Relaxed structures from a DFT study of a free-standing (111) film of 8 cation layers cut from rhombohedral (R3) HfO2; indexed on a 5.1 × 5.1 × 5.1 Å cell, bare, faces named by its polarization as cut

They can include metastable forms, forms that only their symmetry keeps from distorting, and reference structures, such as a clean host or a free molecule. Many lattices were held, and may come from another functional. Learned potentials proposed many of the starting structures, and made any amorphous part.

A film (32 Hf and 64 O atoms), relaxed in r2SCAN+rVV10:
96
Lattice="7.1319 0 0 3.5659 6.1764 0 0 0 36.3" pbc="T T F"
O 0.319 0.19 6.981
O 5.667 3.28 6.98
O 3.673 0.07 7.158
O 1.89 3.158 7.158
Hf 1.952 1.135 7.822
Hf 7.301 4.223 7.822
Hf 5.56 1.16 7.887
Hf 3.778 4.249 7.887
O 3.913 2.267 8.503
O 9.261 5.355 8.502
O 7.2 2.107 8.701
O 5.418 5.194 8.702
O 2.096 1.217 9.894
O 7.445 4.305 9.894
O 5.378 1.054 10.114
O 3.596 4.143 10.115
Hf 3.727 2.16 10.745
Hf 9.076 5.248 10.745
Hf 7.296 2.162 10.758
Hf 5.513 5.25 10.759
O 0.306 0.185 11.368
O 5.655 3.273 11.368
O 3.574 0.013 11.618
O 1.792 3.101 11.618
O 3.855 2.234 12.832
O 9.204 5.321 12.832
O 7.096 2.047 13.101
O 5.313 5.134 13.101
Hf 0.116 0.076 13.721
Hf 3.672 0.07 13.692
Hf 1.889 3.158 13.692
Hf 5.465 3.164 13.721
O 2.051 1.193 14.311
O 7.4 4.282 14.311
O 5.282 0.999 14.585
O 3.5 4.088 14.586
O 0.234 0.144 15.786
O 5.584 3.231 15.786
O 8.809 3.036 16.063
O 7.027 6.124 16.064
Hf 5.389 1.061 16.647
Hf 3.606 4.149 16.647
Hf 1.842 1.072 16.686
Hf 7.191 4.161 16.686
O 3.771 2.187 17.268
O 9.121 5.274 17.268
O 6.997 1.989 17.549
O 5.213 5.078 17.548
O 1.953 1.135 18.748
O 7.301 4.225 18.748
O 5.176 0.938 19.026
O 3.394 4.027 19.027
Hf 3.56 2.064 19.648
Hf 7.106 2.053 19.61
Hf 5.323 5.141 19.611
Hf 8.909 5.152 19.648
O 0.139 0.089 20.232
O 5.488 3.177 20.233
O 8.714 2.982 20.51
O 6.932 6.07 20.511
O 3.666 2.126 21.71
O 9.016 5.213 21.711
O 6.897 1.932 21.987
O 5.113 5.02 21.985
Hf 8.831 3.049 22.576
Hf 5.276 3.055 22.607
Hf 7.048 6.137 22.575
Hf 10.625 6.143 22.607
O 1.853 1.078 23.197
O 7.201 4.167 23.197
O 5.093 0.891 23.465
O 3.311 3.979 23.466
O 0.025 0.024 24.681
O 5.375 3.111 24.681
O 8.642 2.94 24.93
O 6.86 6.029 24.932
Hf 1.653 0.964 25.541
Hf 7.001 4.052 25.542
Hf 5.221 0.966 25.553
Hf 3.438 4.054 25.553
O 3.569 2.071 26.185
O 8.919 5.159 26.185
O 6.853 1.907 26.406
O 5.07 4.995 26.405
O 1.749 1.016 27.599
O 7.097 4.106 27.599
O 5.036 0.859 27.796
O 3.254 3.947 27.797
Hf 3.387 1.967 28.413
Hf 8.736 5.055 28.413
Hf 6.997 1.99 28.478
Hf 5.214 5.078 28.478
O 5.276 3.055 29.143
O 10.624 6.144 29.143
O 8.632 2.931 29.319
O 6.849 6.02 29.32

A film (32 Hf and 64 O atoms), relaxed in r2SCAN+rVV10:
96
Lattice="7.1319 0 0 3.5659 6.1764 0 0 0 37.1" pbc="T T F"
O 1.064 0.077 7.008
O 5.693 3.313 7.114
O 9.135 3.49 7.25
O 3.863 0.218 7.615
Hf 3.989 4.558 7.882
Hf 2.087 1.503 7.991
Hf 7.333 4.302 8.038
Hf 5.437 1.481 8.229
O 7.326 2.205 8.703
O 3.818 2.586 8.797
O 9.829 5.791 8.831
O 5.585 4.828 9.162
O 8.073 4.211 9.944
O 2.078 1.206 10.017
O 5.433 1.453 10.319
Hf 7.393 2.391 10.865
O 3.658 4.262 10.935
Hf 9.187 5.598 10.974
Hf 3.606 2.257 11.061
Hf 5.384 5.44 11.134
O 3.657 0.085 11.672
O 7.345 0.488 11.682
O 6.184 3.645 11.815
O 1.858 2.694 12.11
O 4.363 2.112 12.963
O 9.172 5.294 13.022
O 5.305 5.444 13.33
Hf 3.721 0.239 13.828
O 7.111 2.117 13.87
Hf 5.532 3.453 14
Hf 7.108 0.13 14.082
Hf 8.867 3.277 14.111
O 7.305 4.513 14.601
O 3.549 4.103 14.742
O 2.407 1.421 14.763
O 5.287 0.642 15.076
O 5.595 3.249 16.048
O 0.488 0.053 16.061
O 8.727 3.209 16.323
O 6.998 6.125 16.789
Hf 3.642 4.218 16.851
Hf 1.874 1.258 17.008
Hf 5.266 1.043 17.089
Hf 7.073 4.178 17.163
O 3.721 2.297 17.453
O 9.262 5.268 17.748
O 6.963 1.98 17.87
O 5.163 4.843 18.045
O 1.96 1.316 19.054
O 7.293 4.18 19.228
O 4.995 0.895 19.351
O 3.401 3.866 19.649
Hf 7.182 1.983 19.935
Hf 8.987 5.12 20.011
Hf 5.249 4.904 20.091
Hf 3.481 1.945 20.247
O 0.124 0.037 20.313
O 5.529 2.954 20.776
O 6.639 6.107 21.036
O 8.659 2.911 21.051
O 8.969 5.518 22.025
O 4.719 4.742 22.337
O 3.574 2.058 22.356
O 6.949 1.648 22.5
Hf 5.388 2.884 22.989
Hf 7.146 6.031 23.017
Hf 1.591 2.708 23.1
O 7.144 4.044 23.23
Hf 10.534 5.923 23.272
O 1.819 0.718 23.77
O 5.082 0.866 24.077
O 2.762 4.049 24.136
O 5.265 3.466 24.99
O 8.072 2.517 25.285
O 6.909 5.673 25.418
O 10.598 6.077 25.427
Hf 1.739 0.721 25.966
Hf 3.517 3.904 26.038
Hf 5.067 0.564 26.125
O 3.465 1.899 26.166
Hf 6.862 3.771 26.235
O 8.822 4.708 26.781
O 5.045 4.955 27.082
O 6.183 1.95 27.155
O 1.538 1.333 27.937
O 4.426 0.37 28.269
O 3.304 3.575 28.303
O 6.929 3.956 28.397
Hf 8.818 4.679 28.871
Hf 6.921 1.859 29.062
Hf 5.036 4.658 29.108
Hf 3.134 1.603 29.218
O 10.392 5.942 29.485
O 5.12 2.671 29.85
O 8.561 2.847 29.986
O 6.059 6.084 30.092

A film (32 Hf and 64 O atoms), relaxed in r2SCAN+rVV10:
96
Lattice="7.1319 0 0 3.5659 6.1764 0 0 0 37" pbc="T T F"
O 5.905 4.044 6.999
O 0.325 0.28 7.112
O 2.191 3.169 7.251
O 3.863 0.233 7.6
Hf 4.118 4.349 7.877
Hf 2.003 1.196 8.028
Hf 7.646 4.236 7.987
Hf 5.737 0.974 8.227
O 7.314 2.242 8.711
O 4.532 2.613 8.823
O 9.459 5.198 8.792
O 5.163 5.586 9.144
O 2.302 1.843 9.941
O 7.396 4.384 10.017
O 5.687 0.985 10.323
Hf 7.509 2.204 10.861
O 3.706 4.205 10.893
Hf 4.038 2.166 10.986
Hf 9.076 5.164 11.043
Hf 5.573 5.136 11.127
O 3.642 0.12 11.712
O 5.851 3.136 11.693
O 0.816 0.511 11.78
O 8.641 3.388 12.063
O 9.329 5.816 12.957
O 3.815 2.309 13.053
O 5.455 5.08 13.323
Hf 3.825 0.102 13.843
O 7.178 2.061 13.785
Hf 0.309 0.058 14.027
Hf 5.503 3.119 14.046
Hf 1.901 3.043 14.09
O 7.638 4.453 14.569
O 2.192 1.069 14.686
O 3.467 4.202 14.817
O 5.113 1.179 14.999
O 5.628 3.604 16.001
O 0.205 0.217 16.131
O 8.746 2.974 16.31
O 7.115 6.055 16.611
Hf 3.722 4.166 16.891
Hf 5.372 0.92 17.03
Hf 1.957 1.036 16.998
Hf 7.245 4.105 17.106
O 3.821 2.228 17.314
O 9.202 5.129 17.692
O 6.767 2.135 17.942
O 5.168 5.179 17.977
O 1.945 1.522 18.978
O 7.253 4.266 19.236
O 4.888 0.782 19.279
O 3.495 3.863 19.436
Hf 7.234 2.05 19.932
Hf 9.053 5.079 19.933
Hf 5.275 4.927 20.018
O 0.127 0.069 20.177
Hf 3.529 1.955 20.177
O 5.505 2.947 20.7
O 2.917 0.062 21.037
O 8.738 3.063 20.99
O 8.949 5.65 21.922
O 4.643 4.739 22.232
O 3.584 2.113 22.322
O 7.001 1.704 22.352
Hf 5.413 2.928 22.896
Hf 1.613 2.762 23.03
Hf 7.169 6.108 22.952
O 7.145 4.107 23.108
Hf 10.537 5.981 23.178
O 1.806 0.755 23.693
O 5.135 0.954 23.999
O 2.721 4.142 24.07
O 5.267 3.559 24.892
O 8.056 2.569 25.186
O 6.936 5.739 25.312
O 10.607 6.136 25.357
Hf 1.75 0.779 25.873
Hf 5.083 0.627 26.041
Hf 3.53 3.976 25.951
O 3.472 1.966 26.056
Hf 6.868 3.837 26.144
O 8.824 4.765 26.695
O 5.069 5.024 26.996
O 6.181 2.026 27.069
O 1.546 1.408 27.843
O 4.431 0.434 28.176
O 3.32 3.642 28.208
O 6.939 4.021 28.314
Hf 8.829 4.744 28.78
Hf 6.933 1.928 28.972
Hf 5.048 4.723 29.021
Hf 3.142 1.671 29.127
O 10.401 6.01 29.39
O 5.128 2.736 29.765
O 8.576 2.914 29.896
O 6.065 6.154 30.001

A film (32 Hf and 64 O atoms), relaxed in r2SCAN+rVV10:
96
Lattice="7.1319 0 0 3.5659 6.1764 0 0 0 37" pbc="T T F"
O 6.429 2.974 6.989
O 7.027 6.039 7.257
O 0.524 0.128 7.44
O 2.061 3.319 7.405
Hf 2.289 1.296 7.99
Hf 6.006 1.378 8.104
Hf 7.426 4.271 8.095
O 4.17 2.304 8.166
Hf 3.696 4.348 8.227
O 9.198 5.526 8.793
O 7.577 2.151 9.128
O 5.553 4.63 9.123
O 2.734 0.972 9.95
O 3.292 3.903 10.264
O 5.463 1.334 10.37
O 7.631 4.286 10.474
Hf 9.226 5.504 10.94
Hf 5.779 5.393 10.989
O 0.456 0.206 11.139
Hf 7.229 2.299 11.138
Hf 3.785 2.208 11.244
O 5.534 3.439 11.781
O 3.856 0.103 12.049
O 1.876 2.506 12.134
O 9.747 5.032 12.934
O 6.72 1.787 13.264
O 3.957 2.202 13.437
O 5.337 5.396 13.38
Hf 2.095 3.311 14.001
Hf 5.57 3.398 13.952
Hf 3.531 0.189 14.093
O 7.471 4.29 14.103
Hf 0.088 0.104 14.212
O 1.871 1.341 14.761
O 5.298 0.402 15.119
O 3.743 4.154 15.051
O 6.072 2.929 15.929
O 6.593 5.848 16.243
O 0.265 0.1 16.414
O 8.778 3.297 16.355
Hf 1.885 1.289 16.926
Hf 5.539 1.203 16.984
O 3.784 2.185 17.094
Hf 3.412 4.262 17.084
Hf 7.102 4.181 17.212
O 8.881 5.413 17.751
O 7.192 2.048 18.037
O 5.177 4.475 18.108
O 2.387 0.821 18.91
O 2.903 3.743 19.23
O 5.092 1.192 19.341
O 7.276 4.172 19.405
Hf 8.897 5.363 19.917
Hf 5.419 5.277 19.973
O 0.097 0.079 20.078
Hf 6.858 2.155 20.069
Hf 3.413 2.074 20.193
O 5.194 3.308 20.736
O 7.075 6.12 21.023
O 1.49 2.369 21.096
O 9.4 4.892 21.9
O 6.342 1.632 22.215
O 4.973 5.265 22.323
O 3.59 2.067 22.39
Hf 5.21 3.26 22.895
Hf 8.871 3.173 22.962
Hf 3.175 0.051 23.055
O 7.109 4.146 23.064
Hf 10.424 6.145 23.186
O 1.504 1.203 23.715
O 3.401 4.015 24.012
O 4.935 0.259 24.091
O 5.718 2.786 24.888
O 6.22 5.701 25.185
O 8.427 3.169 25.307
O 10.597 6.137 25.387
Hf 1.529 1.151 25.877
Hf 5.196 1.088 25.958
O 3.422 2.042 26.045
Hf 3.066 4.114 26.053
Hf 6.739 4.045 26.152
O 8.51 5.279 26.707
O 6.876 1.907 27.005
O 4.831 4.347 27.08
O 1.982 0.649 27.847
O 4.801 1.077 28.212
O 2.571 3.637 28.18
O 6.936 4.019 28.329
Hf 8.506 5.296 28.787
Hf 6.598 2.033 29.031
Hf 5.122 5.06 28.978
Hf 3.002 1.904 29.135
O 10.39 6.021 29.393
O 4.914 3.093 29.772
O 6.799 5.994 29.905
O 8.347 2.192 30.011
